Relaxed surfaces of Y2Pd6B (P4/mmm)

Miller indices refer to the conventional cell with roughly a = 4.2 Å, c = 8.3 Å. A slab's termination, or an adsorbate's site, needn't be the most stable one. Unless it was free, the lattice is the bulk crystal's, which may come from another functional.

A (112) slab with O added as an adsorbate (8 B, 1 O, 48 Pd and 16 Y atoms), relaxed in RPBE with the first 37 atoms held:
73
Lattice="10.2258 0 0 0 12.2684 0 0 0 25.1159" pbc="T T F"
B 8.612 0 7.208
Pd 7.442 4.693 7.312
Pd 7.442 7.575 7.312
Y 4.662 0 7.551
Pd 7.274 1.516 7.603
Pd 2.336 1.729 7.649
Pd 4.809 3.149 7.642
Pd 4.809 9.119 7.642
Pd 2.336 10.54 7.649
Pd 7.274 10.752 7.603
Y 9.954 3.102 7.719
Y 4.77 6.134 7.656
Pd 9.935 6.134 7.717
Y 9.954 9.167 7.719
Pd 2.247 4.645 7.75
Pd 2.247 7.623 7.75
Pd 0.195 0 7.896
B 6.645 3.379 8.662
B 6.645 8.889 8.662
Y 8.155 6.134 9.905
Pd 2.981 0 9.965
Y 8.243 0 10.041
Pd 5.614 1.57 9.994
Y 2.981 3.106 10.006
Y 2.981 9.162 10.006
Pd 5.614 10.698 9.994
Pd 8.173 3.056 10.103
Pd 0.455 4.617 10.101
Pd 3.024 6.134 10.131
Pd 0.455 7.652 10.101
Pd 8.173 9.212 10.103
Pd 0.48 1.589 10.173
Pd 5.578 4.579 10.194
Pd 5.578 7.69 10.194
Pd 0.48 10.679 10.173
B 4.739 0 11.149
B 4.674 6.134 11.467
Pd 6.399 0 12.49
Pd 3.858 1.521 12.498
Pd 8.954 1.533 12.513
Pd 1.232 3.072 12.535
Pd 8.931 4.582 12.488
Y 1.17 6.134 12.517
Pd 8.931 7.686 12.488
Pd 1.232 9.197 12.535
Pd 3.858 10.747 12.498
Pd 8.954 10.735 12.513
Y 1.237 0 12.61
Y 6.454 3.046 12.617
Pd 3.806 4.575 12.636
Pd 6.425 6.134 12.609
Pd 3.806 7.693 12.636
Y 6.454 9.222 12.617
B 2.84 2.944 13.942
B 2.84 9.324 13.942
Pd 9.718 0 14.849
Pd 9.716 6.134 14.836
Pd 7.183 1.513 14.865
Y 9.672 3.045 14.938
Pd 7.184 4.577 14.883
Pd 2.012 4.696 14.912
Pd 2.012 7.573 14.912
Pd 7.184 7.691 14.883
Y 9.672 9.223 14.938
Pd 7.183 10.755 14.865
Y 4.692 0 14.993
Pd 4.681 3.043 14.958
Pd 4.681 9.226 14.958
Pd 2.011 1.44 15.073
Y 4.725 6.134 15.064
Pd 2.011 10.828 15.073
B 1.032 6.134 16.419
O 0.907 6.134 17.66

A (112) slab with O added as an adsorbate (8 B, 1 O, 48 Pd and 16 Y atoms), relaxed in RPBE with the first 37 atoms held:
73
Lattice="10.2258 0 0 0 12.2684 0 0 0 25.1159" pbc="T T F"
B 8.612 0 7.208
Pd 7.442 4.693 7.312
Pd 7.442 7.575 7.312
Y 4.662 0 7.551
Pd 7.274 1.516 7.603
Pd 2.336 1.729 7.649
Pd 4.809 3.149 7.642
Pd 4.809 9.119 7.642
Pd 2.336 10.54 7.649
Pd 7.274 10.752 7.603
Y 9.954 3.102 7.719
Y 4.77 6.134 7.656
Pd 9.935 6.134 7.717
Y 9.954 9.167 7.719
Pd 2.247 4.645 7.75
Pd 2.247 7.623 7.75
Pd 0.195 0 7.896
B 6.645 3.379 8.662
B 6.645 8.889 8.662
Y 8.155 6.134 9.905
Pd 2.981 0 9.965
Y 8.243 0 10.041
Pd 5.614 1.57 9.994
Y 2.981 3.106 10.006
Y 2.981 9.162 10.006
Pd 5.614 10.698 9.994
Pd 8.173 3.056 10.103
Pd 0.455 4.617 10.101
Pd 3.024 6.134 10.131
Pd 0.455 7.652 10.101
Pd 8.173 9.212 10.103
Pd 0.48 1.589 10.173
Pd 5.578 4.579 10.194
Pd 5.578 7.69 10.194
Pd 0.48 10.679 10.173
B 4.739 0 11.149
B 4.674 6.134 11.467
Pd 3.852 1.503 12.509
Pd 8.943 1.521 12.511
Pd 8.944 4.574 12.517
Y 1.173 6.15 12.517
Pd 8.93 7.69 12.478
Pd 1.227 9.197 12.527
Pd 3.843 10.738 12.495
Pd 8.941 10.733 12.505
Pd 6.392 12.259 12.49
Y 6.459 3.044 12.608
Pd 1.208 3.073 12.563
Pd 3.8 4.575 12.625
Pd 6.438 6.135 12.598
Pd 3.8 7.691 12.634
Y 6.447 9.221 12.617
Y 1.224 12.26 12.59
B 2.842 2.965 13.92
B 2.832 9.301 13.95
Pd 9.714 6.204 14.828
Pd 7.149 1.486 14.861
Pd 4.676 3.04 14.943
Pd 7.166 4.57 14.87
Pd 2.056 4.74 14.892
Pd 7.197 7.706 14.881
Y 9.675 9.254 14.926
Pd 7.171 10.748 14.869
Pd 9.714 12.248 14.851
Pd 2.025 1.411 15.002
Y 4.747 6.154 15.043
Pd 2.026 7.635 14.96
Pd 4.68 9.217 14.971
Y 4.679 12.244 14.992
Y 9.623 2.944 15.146
Pd 2.008 10.814 15.075
B 0.494 5.114 16.296
O 10.21 4.196 17.034

A (112) slab (8 B, 48 Pd and 16 Y atoms), relaxed in RPBE with the first 37 atoms held:
72
Lattice="10.2258 0 0 0 12.2684 0 0 0 25.1159" pbc="T T F"
B 8.612 0 7.208
Pd 7.442 4.693 7.312
Pd 7.442 7.575 7.312
Y 4.662 0 7.551
Pd 7.274 1.516 7.603
Pd 2.336 1.729 7.649
Pd 4.809 3.149 7.642
Pd 4.809 9.119 7.642
Pd 2.336 10.54 7.649
Pd 7.274 10.752 7.603
Y 9.954 3.102 7.719
Y 4.77 6.134 7.656
Pd 9.935 6.134 7.717
Y 9.954 9.167 7.719
Pd 2.247 4.645 7.75
Pd 2.247 7.623 7.75
Pd 0.195 0 7.896
B 6.645 3.379 8.662
B 6.645 8.889 8.662
Y 8.155 6.134 9.905
Pd 2.981 0 9.965
Y 8.243 0 10.041
Pd 5.614 1.57 9.994
Y 2.981 3.106 10.006
Y 2.981 9.162 10.006
Pd 5.614 10.698 9.994
Pd 8.173 3.056 10.103
Pd 0.455 4.617 10.101
Pd 3.024 6.134 10.131
Pd 0.455 7.652 10.101
Pd 8.173 9.212 10.103
Pd 0.48 1.589 10.173
Pd 5.578 4.579 10.194
Pd 5.578 7.69 10.194
Pd 0.48 10.679 10.173
B 4.739 0 11.149
B 4.674 6.134 11.467
Pd 3.836 1.553 12.426
Pd 8.932 4.544 12.445
Pd 8.933 7.724 12.445
Pd 3.838 10.715 12.425
Pd 6.389 -0.001 12.485
Pd 8.956 1.519 12.514
Pd 1.238 3.078 12.514
Pd 1.24 9.191 12.515
Pd 8.957 10.749 12.514
Y 6.43 3.029 12.611
Pd 3.796 4.564 12.623
Y 1.167 6.135 12.578
Pd 3.797 7.705 12.623
Y 6.432 9.239 12.61
Y 1.255 -0.001 12.702
Pd 6.43 6.134 12.65
B 2.778 2.773 13.947
B 2.778 9.507 13.949
Pd 9.221 6.134 14.722
Pd 9.703 0.001 14.893
Pd 7.164 1.49 14.865
Y 9.682 3.029 14.898
Y 9.684 9.24 14.899
Pd 7.165 10.779 14.864
Y 4.642 0.001 14.96
Pd 4.607 2.99 14.975
Pd 7.078 4.408 14.967
Pd 2.135 4.624 15.015
Pd 2.139 7.651 15.014
Pd 7.079 7.861 14.966
Pd 4.609 9.281 14.974
Y 4.751 6.136 15.064
Pd 1.974 1.442 15.281
Pd 1.973 10.83 15.288
B 0.8 6.141 15.42
